Relaxed structures from a DFT study of one Sb atom on free-standing monolayer 1H-MoS2 with one S vacancy in the upper face

They can include metastable forms and reference structures, such as a clean host or a free molecule. Learned potentials proposed many of the starting structures, and made any amorphous part.

A slab (Mo27S53Sb, net moment 1 μB), relaxed in r2SCAN+rVV10:
81
Lattice="14.2758 8.2421 0 -14.2758 8.2421 0 0 0 17" pbc="T T F"
S 1.581 2.742 6.68
S 4.755 2.746 6.693
S -1.594 2.764 6.674
S -6.346 5.499 6.675
S -3.178 5.507 6.674
S -0.002 5.496 6.683
S 3.172 5.487 6.687
S 6.347 5.491 6.69
S 9.524 5.5 6.699
S -11.101 8.241 6.671
S -7.931 8.247 6.682
S -1.589 8.249 6.68
S 1.586 8.237 6.68
S 4.762 8.231 6.683
S 7.933 8.237 6.686
S 11.104 8.239 6.695
S 14.263 8.239 6.725
S -4.761 8.253 6.682
S -6.344 10.996 6.69
S -3.171 10.999 6.69
S -0.004 10.989 6.683
S 3.178 10.976 6.674
S 6.347 10.982 6.676
S 9.513 10.988 6.678
S -1.584 13.747 6.697
S 1.596 13.721 6.668
S 4.762 13.733 6.677
Mo -6.348 3.666 8.232
Mo -3.182 3.677 8.23
Mo -0.02 3.663 8.24
Mo 3.164 3.658 8.245
Mo 6.344 3.662 8.248
Mo -7.93 6.411 8.234
Mo -4.763 6.418 8.234
Mo -1.591 6.418 8.234
Mo 1.585 6.409 8.24
Mo 4.758 6.404 8.245
Mo 7.93 6.41 8.248
Mo -12.689 9.143 8.22
Mo 3.175 9.15 8.235
Mo -9.52 9.152 8.241
Mo -6.347 9.162 8.242
Mo -3.173 9.164 8.241
Mo 0.001 9.156 8.237
Mo 6.345 9.154 8.239
Mo 9.513 9.162 8.241
Mo -4.758 11.908 8.25
Mo -1.583 11.907 8.246
Mo 1.595 11.894 8.231
Mo 4.763 11.897 8.231
Mo 0.043 14.635 8.244
Mo 3.167 14.64 8.233
Mo -1.596 0.955 8.251
Mo 11.105 6.418 8.258
S 1.56 2.729 9.791
S -4.765 2.757 9.79
S -1.603 2.78 9.807
S -6.346 5.496 9.79
S -3.179 5.505 9.79
S -0.006 5.5 9.792
S 3.166 5.491 9.8
S 6.343 5.493 9.804
S 9.515 5.496 9.807
S -11.116 8.223 9.792
S -7.932 8.237 9.796
S -4.76 8.245 9.796
S -1.586 8.245 9.794
S 1.587 8.241 9.794
S 4.759 8.238 9.796
S 7.93 8.244 9.8
S 11.102 8.256 9.808
S -9.522 10.984 9.799
S -6.346 10.989 9.804
S -3.169 10.992 9.803
S 0.007 10.985 9.793
S 3.18 10.981 9.789
S 6.346 10.989 9.79
S -1.569 13.748 9.804
S 1.612 13.715 9.804
S 4.762 13.73 9.786
Sb 14.239 8.233 10.332

A slab (Mo27S53Sb, net moment 1 μB), relaxed in r2SCAN+rVV10:
81
Lattice="14.2758 8.2421 0 -14.2758 8.2421 0 0 0 17" pbc="T T F"
S 0.001 0.034 6.722
S -4.759 2.772 6.684
S -1.581 2.763 6.697
S 1.581 2.768 6.696
S 4.759 2.773 6.681
S -9.514 5.516 6.682
S -6.338 5.515 6.681
S -3.167 5.511 6.691
S -0.001 5.507 6.701
S 3.166 5.515 6.689
S 6.335 5.517 6.679
S 9.51 5.515 6.678
S -11.086 8.262 6.672
S -7.918 8.262 6.676
S -4.749 8.26 6.685
S -1.582 8.26 6.692
S 1.58 8.262 6.692
S 4.747 8.264 6.685
S 7.915 8.264 6.676
S 11.083 8.263 6.669
S -6.342 11.01 6.678
S -3.17 11.009 6.684
S -0.001 11.014 6.692
S 3.166 11.013 6.686
S 6.339 11.012 6.681
S -1.589 13.758 6.67
S 1.585 13.763 6.676
Mo -6.349 3.684 8.238
Mo -3.175 3.681 8.247
Mo 3.176 3.685 8.244
Mo 6.348 3.685 8.235
Mo -11.095 6.448 8.237
Mo -7.924 6.432 8.235
Mo -4.755 6.43 8.243
Mo 4.753 6.432 8.242
Mo 7.921 6.432 8.233
Mo 11.093 6.444 8.233
Mo -12.653 9.162 8.249
Mo -9.502 9.179 8.231
Mo -6.337 9.179 8.236
Mo -3.169 9.18 8.244
Mo -0.002 9.18 8.249
Mo 3.166 9.182 8.246
Mo 6.335 9.18 8.237
Mo 9.501 9.177 8.231
Mo 12.652 9.152 8.244
Mo -4.76 11.926 8.237
Mo -1.591 11.933 8.24
Mo 1.586 11.935 8.243
Mo 4.757 11.928 8.24
Mo -0.01 14.681 8.216
Mo 0.002 3.678 8.259
Mo -1.586 6.43 8.251
Mo 1.585 6.432 8.25
S -1.589 2.749 9.806
S -4.769 2.765 9.794
S 1.594 2.759 9.808
S 4.768 2.768 9.792
S -9.512 5.518 9.791
S -6.344 5.514 9.796
S -3.173 5.512 9.805
S 0 5.517 9.809
S 3.173 5.514 9.803
S 6.343 5.515 9.793
S 9.51 5.517 9.788
S -11.07 8.259 9.806
S -7.921 8.262 9.791
S -4.756 8.263 9.798
S -1.587 8.265 9.806
S 1.584 8.266 9.806
S 4.754 8.265 9.798
S 7.919 8.261 9.791
S 11.07 8.253 9.804
S -6.344 11.011 9.793
S -3.176 11.015 9.798
S -0.003 11.019 9.798
S 3.171 11.017 9.8
S 6.341 11.011 9.795
S -1.594 13.782 9.789
S 1.584 13.789 9.789
Sb 0.005 0.059 10.331

A slab (Mo27S53Sb, net moment 1 μB), relaxed in r2SCAN+rVV10:
81
Lattice="14.2758 8.2421 0 -14.2758 8.2421 0 0 0 17" pbc="T T F"
Sb -1.729 2.819 5.723
S -14.271 8.239 8.039
S -1.606 2.724 8.125
S 1.611 2.754 8.086
S 4.767 2.752 8.146
S -9.518 5.495 8.144
S 0.008 5.497 8.139
S -11.096 8.259 8.087
S 11.099 8.257 8.091
S -4.768 13.729 8.138
S -1.568 13.73 8.103
S 1.563 13.736 8.106
S -6.349 5.498 8.162
S -3.181 5.502 8.152
S 3.179 5.502 8.151
S 6.342 5.498 8.157
S -7.93 8.245 8.152
S -4.76 8.246 8.166
S -1.586 8.242 8.162
S 4.757 8.249 8.168
S 7.929 8.247 8.155
S 1.589 8.25 8.163
S -6.346 10.986 8.158
S -3.168 10.987 8.155
S -0.001 10.989 8.157
S 3.164 10.995 8.16
S 6.337 10.991 8.162
S 9.496 10.993 8.15
Mo -12.716 9.141 9.59
Mo 12.711 9.06 9.619
Mo -0.009 14.718 9.62
Mo 0.035 3.641 9.665
Mo -3.192 3.659 9.692
Mo 3.17 3.652 9.689
Mo 6.344 3.664 9.711
Mo -11.134 6.431 9.663
Mo -7.942 6.417 9.709
Mo -4.758 6.411 9.718
Mo -1.583 6.396 9.706
Mo 1.587 6.408 9.707
Mo 4.758 6.411 9.717
Mo 7.936 6.413 9.706
Mo 11.12 6.423 9.659
Mo -9.533 9.159 9.692
Mo -6.351 9.158 9.718
Mo -3.171 9.161 9.719
Mo 0 9.161 9.718
Mo 3.169 9.167 9.722
Mo 6.347 9.161 9.72
Mo 9.535 9.157 9.698
Mo -4.755 11.907 9.706
Mo -1.579 11.921 9.701
Mo 1.572 11.926 9.703
Mo 4.748 11.914 9.712
Mo 7.925 11.904 9.716
S -1.541 2.65 11.176
S 1.555 2.665 11.214
S -9.555 5.52 11.247
S 0.008 5.455 11.248
S -11.198 8.246 11.211
S 11.18 8.218 11.235
S -4.731 13.751 11.243
S -1.55 13.823 11.218
S 1.535 13.83 11.219
S 4.746 2.741 11.256
S -6.354 5.498 11.27
S -3.165 5.474 11.266
S 3.164 5.477 11.262
S 6.351 5.496 11.268
S -7.958 8.246 11.265
S -4.761 8.244 11.275
S -1.584 8.231 11.269
S 1.584 8.238 11.273
S 4.758 8.245 11.277
S 7.953 8.242 11.264
S -6.343 10.995 11.268
S -3.163 11.008 11.267
S -0.003 11.008 11.267
S 3.157 11.015 11.271
S 6.336 10.997 11.273
S 9.526 10.982 11.264

A slab (Mo27S53Sb, net moment 1 μB), relaxed in r2SCAN+rVV10:
81
Lattice="14.2758 8.2421 0 -14.2758 8.2421 0 0 0 17" pbc="T T F"
Sb 0.013 0.027 5.707
S -1.613 2.799 8.094
S 1.602 2.763 8.122
S -11.102 8.281 8.122
S 11.082 8.272 8.112
S -1.592 13.736 8.112
S 1.599 13.721 8.094
S -0.014 0.014 8.176
S -4.77 2.777 8.163
S 4.761 2.772 8.178
S -9.509 5.513 8.157
S -6.346 5.522 8.175
S -3.183 5.532 8.166
S 0 5.527 8.156
S 3.177 5.514 8.175
S 6.343 5.514 8.183
S 9.513 5.515 8.164
S -7.933 8.27 8.175
S -4.765 8.27 8.184
S -1.591 8.268 8.173
S 1.59 8.261 8.174
S 4.76 8.257 8.184
S 7.923 8.263 8.17
S -6.349 11.012 8.183
S -3.178 11.006 8.17
S 0 10.999 8.163
S 3.18 10.995 8.166
S 6.345 11.007 8.174
Mo 1.558 0.924 9.645
Mo -1.584 0.989 9.613
Mo 0.043 14.649 9.612
Mo -6.347 3.688 9.727
Mo -3.168 3.688 9.706
Mo -0.007 3.663 9.678
Mo 3.16 3.673 9.721
Mo 6.342 3.684 9.739
Mo -11.128 6.439 9.679
Mo -7.938 6.436 9.725
Mo -4.762 6.435 9.734
Mo -1.589 6.431 9.721
Mo 1.585 6.426 9.725
Mo 4.757 6.425 9.74
Mo 7.936 6.435 9.729
Mo 11.127 6.447 9.686
Mo -9.535 9.177 9.721
Mo -6.353 9.183 9.74
Mo -3.173 9.184 9.735
Mo 0.001 9.178 9.727
Mo 3.172 9.177 9.734
Mo 6.348 9.178 9.735
Mo 9.525 9.182 9.707
Mo -4.755 11.932 9.729
Mo -1.582 11.933 9.706
Mo 1.59 11.93 9.706
Mo 4.755 11.926 9.721
S -1.552 2.725 11.245
S 1.53 2.701 11.243
S -11.193 8.252 11.243
S 11.188 8.282 11.223
S -1.53 13.823 11.223
S 1.563 13.811 11.244
S -4.746 2.766 11.27
S 4.74 2.76 11.285
S -9.547 5.53 11.259
S -6.353 5.518 11.287
S -3.167 5.506 11.28
S -0.004 5.486 11.259
S 3.159 5.498 11.287
S 6.351 5.518 11.293
S 9.55 5.536 11.266
S -7.955 8.263 11.287
S -4.761 8.267 11.293
S -1.584 8.26 11.285
S 1.583 8.257 11.286
S 4.76 8.262 11.293
S 7.952 8.267 11.283
S -6.341 11.018 11.293
S -3.16 11.029 11.282
S 0.002 11.025 11.269
S 3.165 11.022 11.28
S 6.342 11.016 11.285

A slab (Mo27S53Sb, net moment 1 μB), relaxed in r2SCAN+rVV10:
81
Lattice="14.2758 8.2421 0 -14.2758 8.2421 0 0 0 17" pbc="T T F"
Sb 1.556 13.613 5.724
S -0.021 0.043 8.04
S -1.619 2.765 8.106
S 1.584 2.783 8.087
S 4.746 2.79 8.146
S -9.531 5.538 8.139
S -0.021 5.531 8.144
S 9.486 5.528 8.137
S -11.106 8.297 8.085
S 11.086 8.299 8.103
S -1.595 13.763 8.092
S 1.535 13.769 8.126
S -4.78 2.784 8.157
S -6.357 5.53 8.162
S -3.192 5.522 8.16
S 3.155 5.532 8.152
S 6.321 5.533 8.157
S -7.942 8.282 8.151
S -4.774 8.275 8.167
S -1.609 8.272 8.162
S 1.567 8.274 8.162
S 4.741 8.277 8.165
S 7.911 8.285 8.155
S -6.363 11.023 8.157
S -3.189 11.023 8.155
S -0.027 11.007 8.15
S 3.154 11.016 8.152
S 6.325 11.028 8.162
Mo -1.554 0.913 9.619
Mo 1.539 0.939 9.59
Mo -0.095 14.758 9.62
Mo -6.362 3.699 9.717
Mo -3.181 3.678 9.703
Mo -0.018 3.664 9.663
Mo 3.145 3.686 9.692
Mo 6.325 3.699 9.71
Mo -7.953 6.45 9.707
Mo -4.772 6.44 9.722
Mo -1.604 6.434 9.712
Mo 1.566 6.436 9.709
Mo 4.735 6.442 9.717
Mo -11.126 6.489 9.664
Mo 7.914 6.45 9.706
Mo 11.103 6.456 9.659
Mo -9.548 9.199 9.689
Mo -6.365 9.194 9.717
Mo -3.188 9.196 9.72
Mo -0.024 9.191 9.716
Mo 3.153 9.196 9.718
Mo 6.328 9.195 9.719
Mo 9.514 9.193 9.701
Mo -4.775 11.946 9.705
Mo 1.553 11.927 9.692
Mo -1.598 11.959 9.698
Mo 4.727 11.953 9.706
S -1.552 2.694 11.219
S 1.523 2.701 11.21
S -0.017 5.487 11.247
S 9.523 5.549 11.242
S -9.568 5.559 11.247
S -11.21 8.294 11.214
S 11.175 8.268 11.218
S -1.589 13.852 11.235
S 1.504 13.862 11.176
S -4.764 2.773 11.266
S 4.726 2.777 11.256
S -6.369 5.532 11.272
S -3.179 5.506 11.27
S 3.143 5.507 11.265
S 6.33 5.53 11.268
S -7.971 8.281 11.262
S -4.777 8.278 11.276
S -1.604 8.268 11.273
S 1.564 8.27 11.27
S 4.739 8.277 11.275
S 7.931 8.278 11.266
S -6.361 11.031 11.268
S -3.182 11.045 11.264
S -0.023 11.038 11.264
S 3.138 11.044 11.266
S 6.316 11.035 11.269
